Relaxed structures: Im-3m Nb(111) on P-3m1 La2O3(0001)

3 cells of Nb(111) on 4 of La2O3(0001), with [11-2] along [11-20]; the film is strained by −2.7% and −2.7% in the plane and +4.7% along its normal. The learned potential PET-MAD placed the film on the substrate, for up to three pairs of terminations. DFT then relaxed up to 6 Å on each side of the interface, with the rest of the substrate held and the rest of the film rigid, and the same atoms of each slab alone.

The strained slab of Im-3m Nb(111) alone (Nb39), relaxed in r2SCAN+rVV10:
39
Lattice="7.8482 0 0 -3.9241 6.7967 0 0 0 25.6" pbc="T T F"
Nb 3.264 1.127 7.178
Nb -0.658 3.393 7.178
Nb 3.265 5.661 7.178
Nb 5.879 1.127 7.908
Nb 1.956 3.393 7.908
Nb -1.969 5.657 7.908
Nb 0.646 1.125 8.775
Nb 4.571 3.39 8.776
Nb 0.647 5.656 8.775
Nb 3.262 1.123 9.866
Nb -0.662 3.389 9.866
Nb 3.262 5.655 9.866
Nb 5.88 1.127 10.775
Nb 1.956 3.392 10.775
Nb -1.968 5.657 10.775
Nb 0.651 1.132 11.816
Nb 4.575 3.397 11.816
Nb 0.651 5.663 11.816
Nb 3.267 1.132 12.801
Nb -0.657 3.397 12.801
Nb 3.267 5.663 12.801
Nb 5.881 1.131 13.778
Nb 1.957 3.396 13.778
Nb -1.968 5.662 13.778
Nb 0.646 1.13 14.783
Nb 4.57 3.395 14.783
Nb 0.646 5.661 14.783
Nb 3.263 1.131 15.734
Nb -0.661 3.397 15.734
Nb 3.263 5.662 15.734
Nb 5.881 1.131 16.838
Nb 1.957 3.397 16.838
Nb -1.967 5.662 16.838
Nb 0.647 1.129 17.693
Nb 4.571 3.395 17.693
Nb 0.647 5.661 17.693
Nb 3.256 1.133 18.448
Nb -0.668 3.398 18.448
Nb 3.256 5.664 18.448
